Relaxed structures: Fm-3m Ag(111) on R3m KNO3(11-20)

15 cells of Ag(111) on 4 of KNO3(11-20), with [01-1] along [1-10-1]; the film is strained by −0.4% and −4.1% in the plane and +2.0% along its normal. The learned potential PET-MAD placed the film on the substrate, for up to three pairs of terminations. DFT then relaxed up to 6 Å on each side of the interface, with the rest of the substrate held and the rest of the film rigid, and the same atoms of each slab alone.

The interface (Ag75K28N28O84), relaxed in r2SCAN+rVV10:
215
Lattice="-8.3399 0 0 1.6647 -12.3985 0 0 0 43.2" pbc="T T F"
O -3.395 -7.82 6.512
O 0.775 -7.82 6.512
O -6.312 -1.62 6.512
O -2.142 -1.62 6.512
K -2.558 -12.39 7.373
K 1.612 -12.39 7.373
O -6.889 -9.697 7.366
O -2.719 -9.697 7.366
N -3.414 -8.664 7.436
N 0.756 -8.664 7.436
K -5.475 -6.191 7.373
K -1.305 -6.191 7.373
O -5.637 -3.498 7.366
O -1.467 -3.498 7.366
N -6.332 -2.465 7.436
N -2.162 -2.465 7.436
O -4.113 -8.448 8.459
O 0.057 -8.448 8.459
O -7.031 -2.249 8.459
O -2.861 -2.249 8.459
O -4.729 -11.583 9.024
O -0.559 -11.583 9.024
O -3.476 -5.384 9.024
O 0.694 -5.384 9.024
N -4.257 -12.011 10.101
N -0.087 -12.011 10.101
K -6.102 -9.366 10.106
K -1.932 -9.366 10.106
O -6.214 -6.615 10.087
O -2.044 -6.615 10.087
N -7.174 -5.812 10.101
N -3.004 -5.812 10.101
K -4.85 -3.166 10.106
K -0.68 -3.166 10.106
O -4.961 -0.415 10.087
O -0.791 -0.415 10.087
O -4.713 -11.599 11.191
O -0.543 -11.599 11.191
O -3.46 -5.399 11.191
O 0.71 -5.399 11.191
O -4.082 -8.476 11.764
O 0.088 -8.476 11.764
O -6.999 -2.277 11.764
O -2.83 -2.277 11.764
O -6.828 -9.722 12.856
O -2.658 -9.722 12.856
N -3.617 -8.903 12.856
N 0.553 -8.903 12.856
K -5.482 -6.268 12.856
K -1.312 -6.268 12.856
O -5.575 -3.522 12.856
O -1.406 -3.522 12.856
N -6.535 -2.703 12.856
N -2.365 -2.703 12.856
K -4.23 -0.068 12.856
K -0.06 -0.068 12.856
O -4.082 -8.476 13.948
O 0.088 -8.476 13.948
O -6.999 -2.277 13.948
O -2.83 -2.277 13.948
O -4.708 -11.576 14.482
O -0.538 -11.576 14.482
O -3.456 -5.377 14.482
O 0.714 -5.377 14.482
N -4.244 -12.002 15.574
N -0.074 -12.002 15.574
K -6.109 -9.367 15.574
K -1.939 -9.367 15.574
O -6.202 -6.622 15.574
O -2.032 -6.622 15.574
N -7.161 -5.803 15.574
N -2.991 -5.803 15.574
K -4.856 -3.168 15.574
K -0.686 -3.168 15.574
O -4.949 -0.423 15.574
O -0.779 -0.423 15.574
O -4.708 -11.576 16.666
O -0.538 -11.576 16.666
O -3.456 -5.377 16.666
O 0.714 -5.377 16.666
O -4.082 -8.476 17.2
O 0.088 -8.476 17.2
O -6.999 -2.277 17.2
O -2.83 -2.277 17.2
O -6.828 -9.722 18.292
O -2.658 -9.722 18.292
N -3.617 -8.903 18.292
N 0.553 -8.903 18.292
K -5.482 -6.268 18.292
K -1.312 -6.268 18.292
O -5.575 -3.522 18.292
O -1.406 -3.522 18.292
N -6.535 -2.703 18.292
N -2.365 -2.703 18.292
K -4.23 -0.068 18.292
K -0.06 -0.068 18.292
O -4.082 -8.476 19.384
O 0.088 -8.476 19.384
O -6.999 -2.277 19.384
O -2.83 -2.277 19.384
O -4.726 -11.578 19.939
O -0.536 -11.584 19.939
O -3.441 -5.389 19.926
O 0.717 -5.393 19.91
N -4.256 -11.964 21.034
N -0.068 -11.982 21.032
K -6.121 -9.34 21.049
K -1.934 -9.343 21.034
O -6.188 -6.576 21.033
N -7.14 -5.761 21.007
N -2.985 -5.771 21.03
K -4.86 -3.142 21.007
K -0.682 -3.136 21.009
O -2.046 -6.603 21.064
O -4.961 -0.369 21.064
O -0.784 -0.402 21.056
O -4.716 -11.507 22.11
O -0.521 -11.52 22.106
O -7.577 -5.276 22.076
O -3.432 -5.291 22.096
O 0.093 -8.399 22.643
O -2.905 -2.17 22.617
O -4.186 -8.45 22.743
O -7.019 -2.18 22.657
N -6.27 -2.381 23.643
N -2.185 -2.349 23.624
N 0.752 -8.57 23.698
N -3.347 -8.504 23.675
K -1.215 -5.989 23.747
O -5.562 -3.402 23.711
O -1.413 -3.328 23.692
K 1.631 -12.317 23.79
K -2.542 -12.193 23.774
O -2.573 -9.476 23.782
K -5.434 -6.046 23.761
O -6.992 -9.643 23.915
O 0.824 -7.625 24.534
O -3.281 -7.548 24.497
O -6.222 -1.516 24.566
O -2.224 -1.51 24.568
Ag -5.545 -2.298 27.044
Ag -3.998 -9.753 27.115
Ag -1.216 -9.751 27.099
Ag -6.769 -9.744 27.056
Ag -2.659 -7.265 27.09
Ag 0.119 -7.261 27.108
Ag -6.886 -4.779 27.118
Ag -4.103 -4.777 27.114
Ag -1.323 -4.778 27.129
Ag -2.766 -2.298 27.082
Ag 0.013 -2.302 27.128
Ag -5.336 -12.205 27.154
Ag -2.553 -12.203 27.192
Ag 0.228 -12.2 27.16
Ag -5.436 -7.255 27.165
Ag -6.7 -11.357 29.517
Ag -3.922 -11.361 29.535
Ag -1.138 -11.359 29.531
Ag -5.367 -8.887 29.497
Ag -2.583 -8.881 29.492
Ag 0.201 -8.886 29.479
Ag -6.811 -6.402 29.515
Ag -4.022 -6.402 29.51
Ag -1.249 -6.412 29.494
Ag -5.475 -3.918 29.49
Ag -2.693 -3.92 29.498
Ag 0.086 -3.926 29.511
Ag -4.137 -1.457 29.487
Ag -6.91 -1.45 29.494
Ag -1.358 -1.448 29.504
Ag -5.275 -10.523 31.882
Ag -2.495 -10.523 31.882
Ag 0.285 -10.523 31.882
Ag -6.72 -8.043 31.882
Ag -3.94 -8.043 31.882
Ag -1.16 -8.043 31.882
Ag -5.385 -5.563 31.882
Ag -2.605 -5.563 31.882
Ag 0.175 -5.563 31.882
Ag -6.83 -3.083 31.882
Ag -4.05 -3.083 31.882
Ag -1.27 -3.083 31.882
Ag -5.495 -0.604 31.882
Ag -2.715 -0.604 31.882
Ag 0.065 -0.604 31.882
Ag -5.215 -12.145 34.269
Ag -2.435 -12.145 34.269
Ag 0.345 -12.145 34.269
Ag -6.66 -9.665 34.269
Ag -3.88 -9.665 34.269
Ag -1.1 -9.665 34.269
Ag -5.325 -7.185 34.269
Ag -2.545 -7.185 34.269
Ag 0.235 -7.185 34.269
Ag -6.77 -4.706 34.269
Ag -3.99 -4.706 34.269
Ag -1.21 -4.706 34.269
Ag -5.435 -2.226 34.269
Ag -2.655 -2.226 34.269
Ag 0.125 -2.226 34.269
Ag -6.608 -11.295 36.685
Ag -3.828 -11.295 36.685
Ag -1.048 -11.295 36.685
Ag -5.273 -8.815 36.685
Ag -2.493 -8.815 36.685
Ag 0.287 -8.815 36.685
Ag -6.718 -6.335 36.685
Ag -3.938 -6.335 36.685
Ag -1.158 -6.335 36.685
Ag -5.383 -3.856 36.685
Ag -2.603 -3.856 36.685
Ag 0.177 -3.856 36.685
Ag -6.828 -1.376 36.685
Ag -4.048 -1.376 36.685
Ag -1.268 -1.376 36.685

The strained slab of Fm-3m Ag(111) alone (Ag75), relaxed in r2SCAN+rVV10:
75
Lattice="-8.3399 0 0 1.6647 -12.3985 0 0 0 23.04" pbc="T T F"
Ag -5.311 -12.204 6.717
Ag -2.531 -12.205 6.718
Ag 0.25 -12.205 6.717
Ag -6.756 -9.725 6.718
Ag -3.976 -9.725 6.718
Ag -1.197 -9.724 6.718
Ag -5.42 -7.244 6.724
Ag -2.641 -7.245 6.716
Ag 0.14 -7.246 6.716
Ag -6.865 -4.765 6.717
Ag -4.085 -4.764 6.717
Ag -1.305 -4.766 6.717
Ag -5.53 -2.285 6.72
Ag -2.749 -2.285 6.715
Ag 0.03 -2.285 6.718
Ag -6.701 -11.347 9.131
Ag -3.92 -11.347 9.13
Ag -1.141 -11.347 9.129
Ag -5.368 -8.868 9.133
Ag -2.588 -8.867 9.131
Ag 0.192 -8.867 9.133
Ag -6.815 -6.388 9.132
Ag -4.034 -6.386 9.13
Ag -1.253 -6.388 9.128
Ag -5.477 -3.907 9.132
Ag -2.697 -3.906 9.13
Ag 0.083 -3.908 9.13
Ag -6.923 -1.427 9.131
Ag -4.142 -1.427 9.133
Ag -1.363 -1.427 9.129
Ag -5.304 -10.478 11.521
Ag -2.524 -10.478 11.521
Ag 0.256 -10.478 11.521
Ag -6.749 -7.998 11.521
Ag -3.969 -7.998 11.521
Ag -1.189 -7.998 11.521
Ag -5.414 -5.519 11.521
Ag -2.634 -5.519 11.521
Ag 0.146 -5.519 11.521
Ag -6.859 -3.039 11.521
Ag -4.079 -3.039 11.521
Ag -1.299 -3.039 11.521
Ag -5.524 -0.559 11.521
Ag -2.744 -0.559 11.521
Ag 0.036 -0.559 11.521
Ag -5.245 -12.101 13.909
Ag -2.465 -12.101 13.909
Ag 0.315 -12.101 13.909
Ag -6.69 -9.621 13.909
Ag -3.91 -9.621 13.909
Ag -1.13 -9.621 13.909
Ag -5.355 -7.141 13.909
Ag -2.575 -7.141 13.909
Ag 0.205 -7.141 13.909
Ag -6.8 -4.661 13.909
Ag -4.02 -4.661 13.909
Ag -1.24 -4.661 13.909
Ag -5.465 -2.182 13.909
Ag -2.685 -2.182 13.909
Ag 0.095 -2.182 13.909
Ag -6.637 -11.251 16.325
Ag -3.857 -11.251 16.325
Ag -1.077 -11.251 16.325
Ag -5.302 -8.771 16.325
Ag -2.522 -8.771 16.325
Ag 0.258 -8.771 16.325
Ag -6.747 -6.291 16.325
Ag -3.967 -6.291 16.325
Ag -1.187 -6.291 16.325
Ag -5.412 -3.811 16.325
Ag -2.632 -3.811 16.325
Ag 0.148 -3.811 16.325
Ag -6.857 -1.332 16.325
Ag -4.077 -1.332 16.325
Ag -1.297 -1.332 16.325
